Relaxed surfaces of HgBeZn4Te6 (Cm)

Miller indices refer to the conventional cell with roughly a = 7.5 Å, b = 12.9 Å, c = 7.1 Å, beta = 90.1°. A slab's termination, or an adsorbate's site, needn't be the most stable one. Unless it was free, the lattice is the bulk crystal's, which may come from another functional.

A (110) slab (2 Be, 2 Hg, 12 Te and 8 Zn atoms), relaxed in r2SCAN+rVV10 with the first 8 atoms held:
24
Lattice="7.0685 0 0 0.0011 7.4157 0 0 0 24.9274" pbc="T T F"
Te 6.167 2.526 11.297
Te 2.654 5.003 11.299
Zn 3.532 2.485 11.378
Zn 0.021 4.957 11.367
Te 6.168 6.036 13.549
Hg 0.059 1.25 13.597
Zn 3.533 6.127 13.555
Te 2.85 1.289 13.665
Te 6.196 2.16 6.837
Te 2.931 5.1 7.19
Hg 0.292 4.512 7.628
Zn 3.876 2.768 7.748
Zn 7.028 1.246 9.146
Te 2.63 1.083 9.313
Be 3.519 6.16 9.296
Te 5.994 6.247 9.36
Be 3.508 2.444 15.736
Te 2.636 4.78 15.655
Te 5.98 2.544 15.838
Zn 7.043 4.964 15.799
Zn 3.83 6.527 17.191
Zn 0.236 0.839 17.254
Te 2.696 1.351 17.75
Te 6.219 6.078 18.018

A (110) slab (2 Be, 2 Hg, 12 Te and 8 Zn atoms), relaxed in r2SCAN+rVV10 with the first 8 atoms held:
24
Lattice="7.0685 0 0 0.0011 7.4157 0 0 0 25.0736" pbc="T T F"
Te 6.166 2.333 11.409
Zn 3.531 2.424 11.415
Hg 0.058 4.963 11.457
Te 2.849 5.002 11.524
Zn 0.02 1.177 13.549
Te 2.653 1.095 13.555
Be 3.522 6.191 13.585
Te 5.978 6.239 13.668
Te 5.984 2.418 6.997
Te 2.711 4.845 7.1
Zn 0.239 4.497 7.662
Be 3.778 2.843 7.765
Zn 7.042 1.339 9.128
Te 6.171 6.269 9.142
Te 2.643 1.276 9.189
Zn 3.53 6.153 9.223
Te 2.635 4.996 15.548
Te 6.179 2.537 15.598
Zn 3.526 2.457 15.676
Zn 7.027 5.024 15.776
Zn 3.878 6.541 17.26
Hg 0.326 0.797 17.428
Te 2.936 1.401 18.002
Te 6.198 5.851 18.12

A (100) slab (3 Be, 3 Hg, 18 Te and 12 Zn atoms), relaxed in r2SCAN+rVV10 with the first 12 atoms held:
36
Lattice="7.0685 0 0 0 12.8473 0 0 0 23.104" pbc="T T F"
Te 6.166 2.254 10.835
Te 6.166 10.593 10.835
Zn 3.531 2.178 10.886
Be 3.521 6.424 10.942
Zn 3.531 10.669 10.886
Te 5.977 6.424 11.038
Zn 0.02 4.325 12.112
Te 2.653 4.399 12.075
Te 2.653 8.448 12.075
Zn 0.02 8.522 12.112
Hg 0.058 0 12.19
Te 2.849 0 12.269
Te 6.28 4.162 6.826
Te 6.28 8.685 6.826
Te 6.013 0 7.089
Zn 3.959 4.217 7.828
Zn 3.959 8.63 7.828
Be 3.827 0 7.895
Zn 6.932 2.116 8.313
Zn 6.932 10.732 8.313
Te 2.615 2.024 8.391
Hg 6.882 6.424 8.356
Te 2.615 10.824 8.391
Te 2.772 6.424 8.604
Be 3.487 0 14.646
Te 6.158 4.177 14.581
Zn 3.455 4.252 14.617
Zn 3.455 8.595 14.617
Te 6.158 8.67 14.581
Te 5.997 0 14.833
Zn 0.396 2.07 15.207
Zn 0.396 10.777 15.207
Hg 0.513 6.424 15.341
Te 2.812 2.019 15.868
Te 2.812 10.829 15.868
Te 3.081 6.424 16.081

A (130) slab (3 Be, 3 Hg, 18 Te and 12 Zn atoms), relaxed in r2SCAN+rVV10 with the first 12 atoms held:
36
Lattice="7.0685 0 0 0.0032 12.8386 0 0 0 23.1119" pbc="T T F"
Te 2.653 4.273 10.838
Zn 0.02 4.268 10.92
Hg 0.059 8.594 10.997
Te 2.85 8.662 11.036
Te 2.655 12.715 11.04
Zn 0.022 12.784 10.994
Te 6.166 2.126 12.075
Zn 3.531 2.132 12.166
Zn 3.532 6.374 12.23
Be 3.523 10.722 12.226
Te 6.167 6.293 12.27
Te 5.979 10.805 12.274
Te 2.833 10.704 7.056
Te 3.062 2.265 7.208
Te 2.818 6.284 7.238
Hg 0.467 2.152 7.84
Zn 0.45 10.656 7.814
Zn 0.4 6.395 7.889
Te 6.155 8.548 8.294
Zn 3.452 8.545 8.44
Be 3.495 4.303 8.516
Te 6.009 4.375 8.51
Te 6.155 12.705 8.522
Zn 3.453 12.823 8.498
Te 2.621 10.694 14.518
Te 2.762 2.247 14.706
Te 2.612 6.281 14.727
Zn 6.939 10.678 14.738
Hg 6.858 2.134 14.817
Zn 6.926 6.38 14.794
Zn 3.904 8.513 15.224
Be 3.879 4.299 15.282
Zn 3.96 12.828 15.292
Te 6.276 8.545 16.097
Te 6.009 4.389 16.218
Te 6.279 12.68 16.29
